Relaxed structures: In0.125Ga0.875N/In0.125Al0.125Ga0.75N on GaN(0001)

Each layer is strained to the substrate's lattice, and an alloy is one quasirandom cell.

A superlattice of the two layers (Al4Ga37In7N48), relaxed in r2SCAN:
96
Lattice="6.364 0 0 -3.182 5.5114 0 0 0 31.6396" pbc="T T T"
N 1.702 0.85 0.558
N 4.659 0.861 0.61
N 3.183 3.663 0.645
N -0.009 3.79 0.647
In 0.008 1.811 1.306
Ga 3.172 1.821 1.323
Ga -1.606 4.606 1.311
Ga 1.598 4.601 1.305
N 1.681 4.644 3.247
N 3.175 1.827 3.312
N -1.69 4.648 3.251
N -0.002 1.729 3.413
Ga 1.593 0.901 4.014
Ga 4.764 0.9 4.004
In -0.004 3.7 4.04
Ga 3.178 3.676 3.959
N 3.18 3.666 5.935
N 1.593 0.898 5.977
N 4.765 0.898 5.971
N -0.002 3.664 6.148
Ga 3.18 1.832 6.61
Ga -0.004 1.803 6.659
Ga -1.616 4.584 6.663
Ga 1.611 4.585 6.661
N -0.002 1.82 8.619
N 3.182 1.839 8.559
N -1.609 4.585 8.601
N 1.607 4.586 8.6
Ga 1.609 0.91 9.228
Ga 4.753 0.909 9.231
Ga 0 3.681 9.221
Ga 3.181 3.658 9.254
N 1.69 0.873 11.154
N 4.675 0.871 11.159
N 3.182 3.659 11.206
N 0.001 3.774 11.168
Ga -1.598 4.6 11.836
Ga 1.6 4.598 11.841
In 0.002 1.824 11.914
Ga 3.181 1.83 11.879
N -1.687 4.646 13.778
N 1.691 4.643 13.789
N 3.181 1.845 13.86
N 0.003 1.739 14.024
Ga 4.746 0.896 14.546
Ga 3.189 3.687 14.531
Ga 1.619 0.891 14.555
In -0.001 3.731 14.601
N 1.694 0.802 16.498
N 4.662 0.844 16.481
N 3.222 3.693 16.546
N -0.036 3.79 16.703
In 0.001 1.786 17.242
Ga 3.175 1.823 17.196
Al -1.597 4.602 17.239
Ga 1.601 4.595 17.24
N -1.606 4.657 19.143
N 3.144 1.823 19.178
N 1.599 4.614 19.191
N 0.031 1.822 19.361
Al 1.601 0.916 19.849
Ga -0.014 3.708 19.829
Ga 3.191 3.686 19.809
Ga 4.756 0.927 19.879
N 1.61 0.915 21.732
N 4.771 0.928 21.828
N -0.004 3.701 21.773
N 3.197 3.689 21.752
Ga 0.032 1.858 22.396
Ga 3.166 1.863 22.412
Ga -1.59 4.608 22.431
Ga 1.601 4.581 22.413
N 0.107 1.906 24.344
N 3.09 1.915 24.338
N 1.606 4.491 24.34
N -1.594 4.602 24.385
Ga 1.609 0.929 25.035
Ga 0.009 3.697 25.033
In 4.773 0.93 25.057
Ga 3.184 3.684 25.063
N 1.681 0.837 26.983
N 3.218 3.703 27.05
N -0.035 3.806 26.988
N 4.688 0.88 27.155
Ga 3.16 1.849 27.718
Al -1.582 4.609 27.669
Ga 1.585 4.582 27.714
In 0.036 1.865 27.778
N -1.599 4.636 29.598
N 3.124 1.83 29.674
N 1.585 4.576 29.666
N 0.03 1.821 29.898
Al 1.614 0.895 30.334
Ga 4.725 0.902 30.325
Ga 3.186 3.676 30.314
Ga -0.019 3.716 30.355

A superlattice of the two layers (Al3Ga40In5N48), relaxed in r2SCAN:
96
Lattice="6.364 0 0 -3.182 5.5114 0 0 0 31.6396" pbc="T T T"
N -0.001 1.726 0.598
N -1.688 4.646 0.62
N 1.68 4.642 0.616
N 3.175 1.835 0.675
Ga 1.576 0.914 1.325
Ga 4.781 0.914 1.316
Ga 3.177 3.681 1.323
In -0.004 3.666 1.36
N 1.582 0.92 3.301
N 4.776 0.92 3.296
N 3.179 3.679 3.291
N -0.003 3.674 3.476
Ga 3.18 1.842 3.945
Ga -0.004 1.821 4.016
Ga -1.614 4.602 3.997
Ga 1.608 4.603 3.996
N 3.181 1.85 5.904
N -1.609 4.599 5.945
N 1.606 4.599 5.944
N -0.002 1.834 5.977
Ga 1.611 0.92 6.584
Ga 4.75 0.92 6.584
Ga -0.001 3.698 6.577
Ga 3.18 3.671 6.609
N 1.692 0.879 8.516
N 4.671 0.878 8.516
N 0 3.788 8.53
N 3.181 3.668 8.576
Ga -1.596 4.611 9.216
Ga 1.596 4.611 9.218
In 0 1.833 9.264
Ga 3.182 1.833 9.254
N 3.184 1.836 11.249
N -1.681 4.653 11.171
N 1.683 4.653 11.175
N 0.001 1.739 11.367
Ga 1.602 0.905 11.946
Ga 4.765 0.906 11.95
Ga 3.184 3.686 11.896
In 0 3.713 11.99
N 1.602 0.902 13.914
N 4.768 0.904 13.923
N 3.186 3.669 13.891
N 0.001 3.668 14.101
Ga 0.005 1.802 14.605
Ga 3.183 1.831 14.579
Ga -1.608 4.595 14.62
Ga 1.614 4.592 14.616
N 3.152 1.812 16.55
N 0.038 1.799 16.568
N -1.597 4.633 16.568
N 1.607 4.594 16.559
Al 1.596 0.912 17.185
Ga 4.777 0.917 17.207
Ga 0.001 3.667 17.169
Ga 3.192 3.666 17.192
N 1.598 0.911 19.079
N -0.001 3.674 19.124
N 3.195 3.673 19.129
N 4.779 0.918 19.17
Ga 0.029 1.842 19.776
Ga 3.166 1.843 19.77
Ga -1.586 4.595 19.781
Ga 1.599 4.57 19.772
N 0.103 1.893 21.724
N 3.09 1.899 21.703
N 1.603 4.48 21.707
N -1.594 4.591 21.747
Ga 1.609 0.914 22.409
In 4.768 0.915 22.44
Ga 0.007 3.689 22.407
Ga 3.183 3.672 22.434
N 1.682 0.826 24.363
N 3.216 3.693 24.438
N -0.037 3.801 24.368
N 4.683 0.871 24.539
Ga 3.157 1.837 25.114
Al -1.582 4.603 25.061
Ga 1.579 4.575 25.109
In 0.034 1.858 25.151
N -1.594 4.635 27.003
N 3.123 1.817 27.082
N 1.577 4.577 27.072
N 0.029 1.817 27.265
Al 1.597 0.899 27.743
Ga 4.74 0.908 27.735
Ga 3.184 3.672 27.701
Ga -0.02 3.693 27.762
N 1.606 0.904 29.632
N 4.751 0.913 29.682
N -0.009 3.681 29.718
N 3.183 3.663 29.658
Ga 0.003 1.809 30.293
Ga 3.171 1.831 30.341
Ga -1.613 4.601 30.328
Ga 1.605 4.596 30.321
